Relaxed structures from a DFT study of these cases:
- a 2-atom Al cluster on θ-TaN(0001), with a full layer of NH in the places of the next N
- a single Al adatom on θ-TaN(0001), with a full layer of NH in the places of the next N
- a 3-atom Al cluster on θ-TaN(0001), with a full layer of NH in the places of the next N
- a 4-atom Al cluster on θ-TaN(0001), with a full layer of NH in the places of the next N
- a 5-atom Al cluster on θ-TaN(0001), with a full layer of NH in the places of the next N
- a 6-atom Al cluster on θ-TaN(0001), with a full layer of NH in the places of the next N

They can include metastable forms and reference structures, such as a clean host or a free molecule. Learned potentials proposed many of the starting structures, and made any amorphous part.

A slab (AlH12N48Ta48, net moment 0.8 μB), relaxed in PBEsol with the first 36 atoms held:
109
Lattice="10.1499 0 0 -5.0749 8.79 0 0 0 29.4" pbc="T T F"
Ta 0 0 2
Ta 5.075 0 2
Ta 2.537 1.465 2
Ta 7.612 1.465 2
Ta 0 2.93 2
Ta 5.075 2.93 2
Ta -2.538 4.395 2
Ta 2.537 4.395 2
Ta 0 5.86 2
Ta 5.075 5.86 2
Ta -2.538 7.325 2
Ta 2.537 7.325 2
N 3.383 0 3.44
N 8.458 0 3.44
N 0.846 1.465 3.44
N 5.921 1.465 3.44
N -1.692 2.93 3.44
N 3.383 2.93 3.44
N 0.846 4.395 3.44
N 5.921 4.395 3.44
N -1.692 5.86 3.44
N 3.383 5.86 3.44
N -4.229 7.325 3.44
N 0.846 7.325 3.44
Ta 0 0 4.88
Ta 5.075 0 4.88
Ta 2.537 1.465 4.88
Ta 7.612 1.465 4.88
Ta 0 2.93 4.88
Ta 5.075 2.93 4.88
Ta -2.538 4.395 4.88
Ta 2.537 4.395 4.88
Ta 0 5.86 4.88
Ta 5.075 5.86 4.88
Ta -2.538 7.325 4.88
Ta 2.537 7.325 4.88
N 3.383 -0.001 6.308
N 8.458 0 6.308
N 0.845 1.465 6.308
N 5.92 1.465 6.31
N -1.692 2.929 6.308
N 3.384 2.931 6.308
N 0.846 4.395 6.31
N 5.92 4.395 6.308
N -1.692 5.86 6.308
N 3.384 5.859 6.308
N -4.23 7.325 6.31
N 0.845 7.325 6.308
Ta 5.073 0.001 7.757
Ta 2.537 1.465 7.755
Ta 7.612 1.467 7.757
Ta 0.002 2.929 7.757
Ta 5.074 2.932 7.758
Ta -2.538 4.395 7.756
Ta 2.539 4.395 7.758
Ta 0.002 5.861 7.757
Ta 5.074 5.858 7.758
Ta -2.538 7.323 7.757
Ta 2.537 7.325 7.756
Ta 5.073 8.789 7.758
N 3.375 0.002 9.161
N 0.851 1.459 9.161
N 5.915 1.475 9.165
N -1.69 2.938 9.161
N 3.383 2.931 9.161
N 0.857 4.395 9.165
N 5.92 4.395 9.161
N -1.69 5.853 9.161
N 3.384 5.859 9.161
N 0.851 7.331 9.161
N 5.915 7.316 9.166
N 3.375 8.788 9.161
Ta 5.074 0.003 10.615
Ta 2.537 1.465 10.605
Ta 7.61 1.468 10.616
Ta 0.003 2.931 10.615
Ta 5.086 2.91 10.622
Ta -2.538 4.395 10.605
Ta 2.514 4.395 10.622
Ta 0.003 5.859 10.616
Ta 5.086 5.881 10.622
Ta -2.54 7.322 10.616
Ta 2.537 7.325 10.605
Ta 5.074 8.787 10.616
N 3.384 0.004 11.851
N 5.929 1.45 11.855
N 0.849 1.468 11.851
N 8.453 2.931 11.851
N 0.828 4.395 11.855
N -1.697 5.859 11.851
N -4.221 7.34 11.856
N 0.848 7.322 11.851
N 3.384 8.786 11.851
N 3.408 2.974 11.992
N 5.87 4.395 11.992
N 3.408 5.816 11.992
H 3.034 2.327 12.707
H 6.616 4.395 12.708
H 3.034 6.463 12.707
H 8.452 0.045 12.871
H 0.81 1.438 12.871
H 5.926 1.456 12.876
H -1.65 2.913 12.871
H 0.836 4.396 12.876
H -1.65 5.878 12.871
H -4.224 7.334 12.877
H 0.809 7.353 12.871
H -1.698 8.745 12.871
Al 4.229 4.395 12.958

A slab (AlH12N48Ta48, net moment 0.8 μB), relaxed in PBEsol with the first 36 atoms held:
109
Lattice="10.1499 0 0 -5.0749 8.79 0 0 0 29.4" pbc="T T F"
Ta 0 0 2
Ta 5.075 0 2
Ta 2.537 1.465 2
Ta 7.612 1.465 2
Ta 0 2.93 2
Ta 5.075 2.93 2
Ta -2.538 4.395 2
Ta 2.537 4.395 2
Ta 0 5.86 2
Ta 5.075 5.86 2
Ta -2.538 7.325 2
Ta 2.537 7.325 2
N 3.383 0 3.44
N 8.458 0 3.44
N 0.846 1.465 3.44
N 5.921 1.465 3.44
N -1.692 2.93 3.44
N 3.383 2.93 3.44
N 0.846 4.395 3.44
N 5.921 4.395 3.44
N -1.692 5.86 3.44
N 3.383 5.86 3.44
N -4.229 7.325 3.44
N 0.846 7.325 3.44
Ta 0 0 4.88
Ta 5.075 0 4.88
Ta 2.537 1.465 4.88
Ta 7.612 1.465 4.88
Ta 0 2.93 4.88
Ta 5.075 2.93 4.88
Ta -2.538 4.395 4.88
Ta 2.537 4.395 4.88
Ta 0 5.86 4.88
Ta 5.075 5.86 4.88
Ta -2.538 7.325 4.88
Ta 2.537 7.325 4.88
N 3.383 -0.001 6.308
N 8.459 0.001 6.309
N 0.845 1.465 6.309
N 5.921 1.465 6.31
N -1.691 2.929 6.309
N 3.383 2.93 6.309
N 0.845 4.395 6.31
N 5.92 4.395 6.309
N -1.692 5.86 6.309
N 3.383 5.86 6.308
N -4.229 7.325 6.31
N 0.845 7.325 6.308
Ta -0.001 0.002 7.758
Ta 5.077 -0.001 7.758
Ta 2.537 1.465 7.756
Ta 7.614 1.465 7.758
Ta -0.001 2.928 7.758
Ta 5.077 2.931 7.758
Ta -2.538 4.395 7.756
Ta 2.537 4.393 7.758
Ta -0.002 5.859 7.758
Ta 5.073 5.861 7.758
Ta -2.538 7.327 7.758
Ta 2.537 7.325 7.756
N 3.385 0.008 9.161
N 8.459 0.001 9.161
N 0.845 1.465 9.161
N 5.932 1.465 9.166
N -1.691 2.929 9.161
N 3.385 2.922 9.161
N 0.84 4.385 9.166
N 5.926 4.401 9.161
N -1.7 5.858 9.161
N 3.375 5.862 9.161
N -4.235 7.335 9.166
N 0.851 7.319 9.161
Ta 5.078 0.001 10.616
Ta 2.538 1.465 10.606
Ta 7.589 1.465 10.623
Ta 5.078 2.929 10.616
Ta 0.012 2.951 10.623
Ta -2.538 4.395 10.606
Ta 2.535 4.392 10.616
Ta -0.001 5.857 10.616
Ta 5.074 5.863 10.616
Ta -2.54 7.328 10.616
Ta 2.537 7.325 10.606
Ta -5.063 8.77 10.623
N 3.379 0 11.851
N 5.902 1.465 11.856
N 3.379 2.93 11.851
N 0.855 4.411 11.856
N 5.923 4.392 11.851
N -1.69 5.856 11.851
N 3.385 5.864 11.851
N -4.22 7.309 11.856
N 0.848 7.329 11.851
N 8.484 0.045 11.993
N 0.794 1.465 11.993
N -1.666 2.885 11.993
H 1.546 1.466 12.705
H -2.041 3.536 12.705
H 3.033 8.184 12.705
H 5.912 1.465 12.877
H 3.426 2.948 12.871
H 0.85 4.402 12.877
H 5.884 4.423 12.871
H 3.377 5.814 12.871
H -1.698 5.906 12.871
H -4.225 7.318 12.877
H 0.809 7.297 12.871
H -1.649 8.772 12.871
Al -0.846 1.465 12.961

A slab (AlH12N48Ta48, net moment 5.8 μB), relaxed in r2SCAN+rVV10 with the first 36 atoms held:
109
Lattice="10.1499 0 0 -5.0749 8.79 0 0 0 29.4" pbc="T T F"
Ta 0 0 2
Ta 5.075 0 2
Ta 2.537 1.465 2
Ta 7.612 1.465 2
Ta 0 2.93 2
Ta 5.075 2.93 2
Ta -2.538 4.395 2
Ta 2.537 4.395 2
Ta 0 5.86 2
Ta 5.075 5.86 2
Ta -2.538 7.325 2
Ta 2.537 7.325 2
N 3.383 0 3.44
N 8.458 0 3.44
N 0.846 1.465 3.44
N 5.921 1.465 3.44
N -1.692 2.93 3.44
N 3.383 2.93 3.44
N 0.846 4.395 3.44
N 5.921 4.395 3.44
N -1.692 5.86 3.44
N 3.383 5.86 3.44
N -4.229 7.325 3.44
N 0.846 7.325 3.44
Ta 0 0 4.88
Ta 5.075 0 4.88
Ta 2.537 1.465 4.88
Ta 7.612 1.465 4.88
Ta 0 2.93 4.88
Ta 5.075 2.93 4.88
Ta -2.538 4.395 4.88
Ta 2.537 4.395 4.88
Ta 0 5.86 4.88
Ta 5.075 5.86 4.88
Ta -2.538 7.325 4.88
Ta 2.537 7.325 4.88
N 3.383 0 6.314
N 8.459 0.001 6.314
N 0.845 1.465 6.314
N 5.921 1.465 6.316
N -1.691 2.929 6.314
N 3.383 2.93 6.314
N 0.845 4.395 6.316
N 5.92 4.395 6.314
N -1.692 5.86 6.314
N 3.383 5.86 6.314
N -4.229 7.325 6.316
N 0.845 7.325 6.314
Ta -0.001 0.002 7.77
Ta 5.076 -0.001 7.769
Ta 2.537 1.465 7.768
Ta 7.614 1.465 7.77
Ta -0.001 2.928 7.77
Ta 5.076 2.931 7.769
Ta -2.538 4.395 7.768
Ta 2.537 4.393 7.769
Ta -0.002 5.859 7.769
Ta 5.073 5.861 7.769
Ta -2.538 7.327 7.769
Ta 2.538 7.325 7.768
N 3.384 0.007 9.179
N 8.459 0.002 9.178
N 0.843 1.465 9.179
N 5.933 1.465 9.183
N -1.691 2.928 9.179
N 3.384 2.923 9.179
N 0.84 4.385 9.183
N 5.926 4.399 9.179
N -1.699 5.857 9.179
N 3.376 5.862 9.179
N -4.235 7.335 9.183
N 0.851 7.32 9.179
Ta 5.079 0.004 10.64
Ta 2.535 1.465 10.63
Ta 7.587 1.465 10.648
Ta 5.08 2.925 10.64
Ta 0.012 2.952 10.648
Ta -2.537 4.393 10.63
Ta 2.531 4.394 10.64
Ta 0.001 5.854 10.64
Ta 5.076 5.866 10.64
Ta -2.544 7.327 10.64
Ta 2.538 7.326 10.63
Ta -5.063 8.768 10.648
N 5.901 1.465 11.883
N 3.38 2.931 11.877
N 0.856 4.413 11.883
N 5.921 4.391 11.877
N -1.69 5.857 11.877
N 3.386 5.862 11.877
N -4.22 7.308 11.883
N 0.846 7.329 11.877
N -1.695 8.788 11.877
N 8.486 0.048 12.038
N 0.79 1.465 12.038
N -1.664 2.882 12.038
H 1.532 1.463 12.742
H 8.114 3.524 12.742
H 3.041 8.197 12.744
H 5.904 1.466 12.895
H 3.425 2.952 12.888
H 0.855 4.411 12.895
H 5.88 4.419 12.888
H 3.382 5.812 12.888
H -1.694 5.907 12.888
H -4.22 7.311 12.895
H 0.804 7.3 12.888
H -1.651 8.767 12.888
Al -0.846 1.465 12.982

A slab (AlH12N48Ta48, net moment 0.9 μB), relaxed in RPBE with the first 36 atoms held:
109
Lattice="10.1499 0 0 -5.0749 8.79 0 0 0 29.4" pbc="T T F"
Ta 0 0 2
Ta 5.075 0 2
Ta 2.537 1.465 2
Ta 7.612 1.465 2
Ta 0 2.93 2
Ta 5.075 2.93 2
Ta -2.538 4.395 2
Ta 2.537 4.395 2
Ta 0 5.86 2
Ta 5.075 5.86 2
Ta -2.538 7.325 2
Ta 2.537 7.325 2
N 3.383 0 3.44
N 8.458 0 3.44
N 0.846 1.465 3.44
N 5.921 1.465 3.44
N -1.692 2.93 3.44
N 3.383 2.93 3.44
N 0.846 4.395 3.44
N 5.921 4.395 3.44
N -1.692 5.86 3.44
N 3.383 5.86 3.44
N -4.229 7.325 3.44
N 0.846 7.325 3.44
Ta 0 0 4.88
Ta 5.075 0 4.88
Ta 2.537 1.465 4.88
Ta 7.612 1.465 4.88
Ta 0 2.93 4.88
Ta 5.075 2.93 4.88
Ta -2.538 4.395 4.88
Ta 2.537 4.395 4.88
Ta 0 5.86 4.88
Ta 5.075 5.86 4.88
Ta -2.538 7.325 4.88
Ta 2.537 7.325 4.88
N 3.383 0 6.336
N 8.459 0.001 6.337
N 0.845 1.465 6.337
N 5.921 1.465 6.338
N -1.691 2.929 6.337
N 3.383 2.93 6.336
N 0.845 4.394 6.338
N 5.92 4.395 6.336
N -1.692 5.86 6.336
N 3.383 5.86 6.336
N -4.23 7.326 6.338
N 0.845 7.325 6.336
Ta -0.001 0.002 7.816
Ta 5.077 -0.001 7.813
Ta 2.537 1.465 7.812
Ta 7.614 1.465 7.816
Ta -0.001 2.928 7.816
Ta 5.077 2.931 7.813
Ta -2.538 4.395 7.812
Ta 2.537 4.393 7.813
Ta -0.002 5.859 7.813
Ta 5.073 5.861 7.813
Ta -2.538 7.327 7.813
Ta 2.537 7.325 7.812
N 3.385 0.007 9.243
N 8.459 0.002 9.245
N 0.843 1.465 9.245
N 5.934 1.465 9.25
N -1.691 2.928 9.245
N 3.385 2.923 9.243
N 0.839 4.384 9.25
N 5.926 4.4 9.243
N -1.699 5.858 9.243
N 3.376 5.862 9.243
N -4.236 7.336 9.25
N 0.851 7.32 9.243
Ta 5.078 0 10.727
Ta 2.537 1.465 10.716
Ta 7.589 1.465 10.743
Ta 0.011 2.95 10.743
Ta 5.078 2.93 10.727
Ta -2.538 4.395 10.716
Ta 2.535 4.392 10.727
Ta -0.002 5.857 10.727
Ta 5.073 5.863 10.727
Ta -2.54 7.328 10.727
Ta 2.537 7.325 10.716
Ta -5.064 8.77 10.743
N 3.379 0 11.987
N 5.898 1.465 11.994
N 3.379 2.93 11.987
N 0.857 4.415 11.994
N 5.923 4.391 11.987
N -1.69 5.856 11.987
N 3.385 5.864 11.987
N -4.218 7.305 11.994
N 0.848 7.329 11.987
N 8.484 0.044 12.155
N 0.794 1.465 12.155
N -1.666 2.885 12.155
H 1.543 1.465 12.858
H -2.041 3.534 12.858
H 3.035 8.186 12.858
H 5.901 1.465 13.012
H 3.424 2.947 13.004
H 0.856 4.413 13.012
H 5.885 4.422 13.004
H 3.378 5.816 13.004
H -1.698 5.904 13.004
H -4.22 7.308 13.012
H 0.81 7.298 13.004
H -1.651 8.773 13.004
Al -0.846 1.465 13.138

A slab (Al2H12N48Ta48), relaxed in PBEsol with the first 36 atoms held:
110
Lattice="10.1499 0 0 -5.0749 8.79 0 0 0 29.4" pbc="T T F"
Ta 0 0 2
Ta 5.075 0 2
Ta 2.537 1.465 2
Ta 7.612 1.465 2
Ta 0 2.93 2
Ta 5.075 2.93 2
Ta -2.538 4.395 2
Ta 2.537 4.395 2
Ta 0 5.86 2
Ta 5.075 5.86 2
Ta -2.538 7.325 2
Ta 2.537 7.325 2
N 3.383 0 3.44
N 8.458 0 3.44
N 0.846 1.465 3.44
N 5.921 1.465 3.44
N -1.692 2.93 3.44
N 3.383 2.93 3.44
N 0.846 4.395 3.44
N 5.921 4.395 3.44
N -1.692 5.86 3.44
N 3.383 5.86 3.44
N -4.229 7.325 3.44
N 0.846 7.325 3.44
Ta 0 0 4.88
Ta 5.075 0 4.88
Ta 2.537 1.465 4.88
Ta 7.612 1.465 4.88
Ta 0 2.93 4.88
Ta 5.075 2.93 4.88
Ta -2.538 4.395 4.88
Ta 2.537 4.395 4.88
Ta 0 5.86 4.88
Ta 5.075 5.86 4.88
Ta -2.538 7.325 4.88
Ta 2.537 7.325 4.88
N 3.382 0.001 6.313
N 8.458 0 6.31
N 0.846 1.466 6.311
N 5.92 1.465 6.311
N -1.692 2.931 6.311
N 3.384 2.928 6.31
N 0.846 4.395 6.308
N 5.921 4.395 6.313
N -1.694 5.86 6.31
N 3.384 5.86 6.31
N -4.229 7.325 6.311
N 0.845 7.326 6.31
Ta -0.001 0.002 7.756
Ta 5.073 0.001 7.758
Ta 2.537 1.467 7.759
Ta 7.614 1.465 7.756
Ta 0.001 2.933 7.753
Ta 5.076 2.928 7.759
Ta -2.536 4.396 7.759
Ta 2.538 4.393 7.753
Ta -0.002 5.86 7.753
Ta 5.076 5.859 7.758
Ta -2.54 7.326 7.759
Ta 2.536 7.322 7.757
N 3.372 0.005 9.174
N 8.458 0 9.165
N 0.837 1.473 9.17
N 5.93 1.467 9.17
N -1.681 2.927 9.17
N 3.387 2.929 9.167
N 0.847 4.398 9.163
N 5.931 4.388 9.175
N 3.382 5.847 9.165
N -1.695 5.863 9.167
N -4.233 7.334 9.17
N 0.835 7.318 9.165
Ta 2.546 1.447 10.633
Ta 7.614 1.46 10.611
Ta -0.007 2.918 10.61
Ta 5.082 2.93 10.62
Ta 2.56 4.4 10.598
Ta 7.592 4.394 10.633
Ta -0.007 5.882 10.598
Ta 5.072 5.858 10.621
Ta -2.541 7.331 10.62
Ta 2.535 7.322 10.619
Ta 0 8.786 10.621
Ta 5.07 8.789 10.611
N 8.46 0.003 11.861
N 5.923 1.467 11.865
N 5.902 4.394 11.869
N 3.375 5.864 11.862
N -4.229 7.328 11.865
N 0.853 7.32 11.862
N -1.683 8.774 11.869
N 0.88 1.527 11.991
N 3.294 2.928 12.017
N -1.655 2.991 11.991
N 0.867 4.433 12.042
N -1.649 5.782 12.017
H 1.315 5.205 12.574
H 0.457 0.874 12.678
H 8.14 2.299 12.678
H 4.069 2.949 12.702
H -2.018 6.464 12.702
H 3.38 0.048 12.889
H 5.921 1.414 12.885
H 5.964 4.417 12.889
H 3.456 5.847 12.881
H 5.876 7.3 12.885
H 0.798 7.382 12.881
H 3.327 8.693 12.876
Al 1.658 2.906 13.066
Al -0.85 4.354 13.066

A slab (Al2H12N48Ta48), relaxed in PBEsol with the first 36 atoms held:
110
Lattice="10.1499 0 0 -5.0749 8.79 0 0 0 29.4" pbc="T T F"
Ta 0 0 2
Ta 5.075 0 2
Ta 2.537 1.465 2
Ta 7.612 1.465 2
Ta 0 2.93 2
Ta 5.075 2.93 2
Ta -2.538 4.395 2
Ta 2.537 4.395 2
Ta 0 5.86 2
Ta 5.075 5.86 2
Ta -2.538 7.325 2
Ta 2.537 7.325 2
N 3.383 0 3.44
N 8.458 0 3.44
N 0.846 1.465 3.44
N 5.921 1.465 3.44
N -1.692 2.93 3.44
N 3.383 2.93 3.44
N 0.846 4.395 3.44
N 5.921 4.395 3.44
N -1.692 5.86 3.44
N 3.383 5.86 3.44
N -4.229 7.325 3.44
N 0.846 7.325 3.44
Ta 0 0 4.88
Ta 5.075 0 4.88
Ta 2.537 1.465 4.88
Ta 7.612 1.465 4.88
Ta 0 2.93 4.88
Ta 5.075 2.93 4.88
Ta -2.538 4.395 4.88
Ta 2.537 4.395 4.88
Ta 0 5.86 4.88
Ta 5.075 5.86 4.88
Ta -2.538 7.325 4.88
Ta 2.537 7.325 4.88
N 3.382 0 6.311
N 8.458 0.001 6.311
N 0.847 1.466 6.311
N 5.921 1.466 6.311
N -1.692 2.931 6.313
N 3.383 2.929 6.313
N 0.846 4.395 6.311
N 5.921 4.394 6.311
N -1.693 5.86 6.311
N 3.383 5.859 6.311
N -4.229 7.325 6.308
N 0.846 7.325 6.31
Ta 0.001 0.002 7.754
Ta 2.535 1.464 7.76
Ta 7.612 1.467 7.758
Ta 0 2.932 7.759
Ta 5.075 2.928 7.759
Ta 2.537 4.393 7.758
Ta 7.61 4.396 7.76
Ta -0.001 5.862 7.756
Ta 5.076 5.858 7.754
Ta -2.541 7.325 7.753
Ta 2.54 7.325 7.758
Ta -0.001 8.788 7.756
N 8.469 0.005 9.166
N 0.845 1.469 9.168
N 5.914 1.458 9.171
N -1.691 2.942 9.176
N 3.384 2.917 9.176
N 0.839 4.402 9.171
N 5.919 4.391 9.168
N -1.694 5.87 9.171
N 3.394 5.855 9.166
N 0.846 7.325 9.166
N 5.916 7.325 9.163
N -1.695 8.78 9.17
Ta 10.133 0.017 10.599
Ta 2.549 1.483 10.634
Ta 7.615 1.463 10.622
Ta -0.003 2.935 10.622
Ta 5.072 2.925 10.622
Ta -2.526 4.377 10.634
Ta 2.54 4.397 10.622
Ta 5.058 5.843 10.599
Ta 0.003 5.863 10.612
Ta -2.523 7.325 10.609
Ta 2.539 7.325 10.622
Ta 0.003 8.787 10.611
N 5.918 1.464 11.865
N -1.681 2.914 11.87
N 3.394 2.947 11.87
N 0.843 4.396 11.866
N 3.384 5.87 11.863
N 0.84 7.325 11.864
N 3.384 8.781 11.863
N 0.893 1.387 12.021
N 5.968 4.473 12.021
N -1.762 5.863 11.992
N 5.876 7.325 12.041
N -1.761 8.787 11.992
H 4.984 7.328 12.573
H 0.486 2.048 12.705
H 5.561 3.811 12.705
H -0.987 5.908 12.68
H -0.986 8.742 12.679
H 8.431 0.07 12.882
H 5.964 1.438 12.885
H 3.344 2.904 12.89
H 8.419 2.956 12.89
H 0.889 4.422 12.885
H 3.357 5.791 12.881
H 0.949 7.325 12.879
Al -3.346 5.882 13.06
Al -3.345 8.769 13.061

A slab (Al2H12N48Ta48), relaxed in PBEsol with the first 36 atoms held:
110
Lattice="10.1499 0 0 -5.0749 8.79 0 0 0 29.4" pbc="T T F"
Ta 0 0 2
Ta 5.075 0 2
Ta 2.537 1.465 2
Ta 7.612 1.465 2
Ta 0 2.93 2
Ta 5.075 2.93 2
Ta -2.538 4.395 2
Ta 2.537 4.395 2
Ta 0 5.86 2
Ta 5.075 5.86 2
Ta -2.538 7.325 2
Ta 2.537 7.325 2
N 3.383 0 3.44
N 8.458 0 3.44
N 0.846 1.465 3.44
N 5.921 1.465 3.44
N -1.692 2.93 3.44
N 3.383 2.93 3.44
N 0.846 4.395 3.44
N 5.921 4.395 3.44
N -1.692 5.86 3.44
N 3.383 5.86 3.44
N -4.229 7.325 3.44
N 0.846 7.325 3.44
Ta 0 0 4.88
Ta 5.075 0 4.88
Ta 2.537 1.465 4.88
Ta 7.612 1.465 4.88
Ta 0 2.93 4.88
Ta 5.075 2.93 4.88
Ta -2.538 4.395 4.88
Ta 2.537 4.395 4.88
Ta 0 5.86 4.88
Ta 5.075 5.86 4.88
Ta -2.538 7.325 4.88
Ta 2.537 7.325 4.88
N 3.384 0.001 6.311
N 8.458 0 6.311
N 0.846 1.466 6.312
N 5.921 1.464 6.311
N -1.691 2.93 6.313
N 3.383 2.93 6.308
N 0.844 4.395 6.311
N 5.921 4.395 6.311
N -1.692 5.86 6.311
N 3.383 5.861 6.311
N -4.229 7.325 6.311
N 0.845 7.326 6.313
Ta 0.002 0 7.756
Ta 5.075 0.003 7.76
Ta 2.539 1.468 7.753
Ta 7.614 1.464 7.759
Ta 0.002 2.931 7.76
Ta 5.076 2.928 7.754
Ta -2.536 4.394 7.759
Ta 2.535 4.395 7.754
Ta -0.002 5.861 7.759
Ta 5.073 5.858 7.758
Ta -2.539 7.327 7.756
Ta 2.536 7.326 7.759
N 3.375 0.008 9.171
N 8.467 0.002 9.171
N 0.857 1.462 9.171
N 5.925 1.464 9.168
N -1.681 2.923 9.175
N 3.385 2.933 9.163
N 0.843 4.398 9.168
N 5.92 4.383 9.166
N -1.695 5.869 9.171
N 3.373 5.853 9.166
N -4.229 7.325 9.167
N 0.834 7.33 9.175
Ta 2.53 1.453 10.61
Ta 7.619 1.465 10.622
Ta -0.021 2.929 10.633
Ta 5.098 2.936 10.599
Ta 2.53 4.417 10.6
Ta 7.609 4.394 10.622
Ta -0.003 5.866 10.622
Ta 5.073 5.858 10.622
Ta -2.542 7.324 10.612
Ta 2.537 7.322 10.622
Ta 0.009 8.772 10.633
Ta 5.076 8.786 10.611
N 8.46 0.002 11.865
N 8.439 2.929 11.87
N 5.913 4.399 11.863
N -1.692 5.863 11.866
N 3.391 5.855 11.863
N -4.227 7.329 11.863
N 0.854 7.308 11.87
N 3.417 0.062 11.992
N 0.882 1.525 11.99
N 5.83 1.463 12.02
N 3.405 2.966 12.043
N 0.889 4.314 12.02
H 3.844 3.746 12.571
H 0.526 0.833 12.676
H 6.608 1.483 12.703
H 0.517 4.997 12.703
H -2.078 8.198 12.679
H -1.649 2.951 12.89
H 5.992 4.382 12.882
H -1.738 5.833 12.886
H 3.335 5.918 12.882
H 5.872 7.239 12.879
H 0.842 7.373 12.89
H 3.383 8.738 12.886
Al 4.193 1.445 13.062
Al 1.689 2.885 13.066

A slab (Al2H12N48Ta48), relaxed in PBEsol with the first 36 atoms held:
110
Lattice="10.1499 0 0 -5.0749 8.79 0 0 0 29.4" pbc="T T F"
Ta 0 0 2
Ta 5.075 0 2
Ta 2.537 1.465 2
Ta 7.612 1.465 2
Ta 0 2.93 2
Ta 5.075 2.93 2
Ta -2.538 4.395 2
Ta 2.537 4.395 2
Ta 0 5.86 2
Ta 5.075 5.86 2
Ta -2.538 7.325 2
Ta 2.537 7.325 2
N 3.383 0 3.44
N 8.458 0 3.44
N 0.846 1.465 3.44
N 5.921 1.465 3.44
N -1.692 2.93 3.44
N 3.383 2.93 3.44
N 0.846 4.395 3.44
N 5.921 4.395 3.44
N -1.692 5.86 3.44
N 3.383 5.86 3.44
N -4.229 7.325 3.44
N 0.846 7.325 3.44
Ta 0 0 4.88
Ta 5.075 0 4.88
Ta 2.537 1.465 4.88
Ta 7.612 1.465 4.88
Ta 0 2.93 4.88
Ta 5.075 2.93 4.88
Ta -2.538 4.395 4.88
Ta 2.537 4.395 4.88
Ta 0 5.86 4.88
Ta 5.075 5.86 4.88
Ta -2.538 7.325 4.88
Ta 2.537 7.325 4.88
N 3.384 0 6.31
N 8.459 0.001 6.31
N 0.845 1.464 6.312
N 5.92 1.466 6.312
N -1.692 2.93 6.31
N 3.384 2.929 6.31
N 0.845 4.394 6.31
N 5.92 4.395 6.311
N -1.692 5.86 6.31
N 3.383 5.86 6.308
N -4.23 7.325 6.311
N 0.846 7.326 6.31
Ta 5.074 0.002 7.758
Ta 2.538 1.463 7.758
Ta 7.613 1.467 7.758
Ta -0.001 2.928 7.758
Ta 5.072 2.932 7.759
Ta -2.539 4.397 7.755
Ta 2.538 4.393 7.753
Ta 0.003 5.86 7.757
Ta 5.071 5.86 7.752
Ta -2.539 7.323 7.755
Ta 2.538 7.327 7.753
Ta 5.072 8.789 7.759
N 8.457 0.004 9.167
N 0.846 1.452 9.174
N 5.921 1.478 9.174
N 3.382 2.926 9.167
N 8.452 2.937 9.169
N 0.857 4.389 9.165
N 5.917 4.406 9.169
N -1.692 5.86 9.166
N 3.379 5.861 9.162
N 0.857 7.331 9.165
N 5.918 7.314 9.169
N -1.698 8.783 9.17
Ta 0.011 0.018 10.632
Ta 2.534 1.46 10.62
Ta 7.609 1.47 10.62
Ta 0.002 2.932 10.62
Ta 5.086 2.913 10.632
Ta -2.535 4.399 10.61
Ta 2.521 4.378 10.598
Ta 0.003 5.86 10.62
Ta 5.089 5.86 10.608
Ta -2.534 7.322 10.61
Ta 2.522 7.343 10.598
Ta 0.002 8.788 10.62
N 5.931 1.449 11.869
N 0.856 1.482 11.869
N 8.455 2.931 11.864
N 0.847 4.404 11.861
N -1.697 5.86 11.861
N 0.846 7.315 11.862
N -1.695 8.789 11.864
N 3.43 3.007 12.018
N 5.85 4.397 11.99
N 3.341 5.859 12.042
N 5.85 7.323 11.989
N 3.431 8.712 12.018
H 2.444 5.871 12.566
H 8.101 0.587 12.7
H 3.024 2.345 12.702
H 6.628 4.433 12.675
H -3.522 7.283 12.675
H 0.806 1.44 12.889
H 5.881 1.495 12.888
H -1.648 2.957 12.884
H 0.823 4.326 12.88
H -1.59 5.86 12.877
H 0.816 7.397 12.881
H -1.649 8.766 12.885
Al 4.264 4.416 13.06
Al 4.268 7.305 13.064
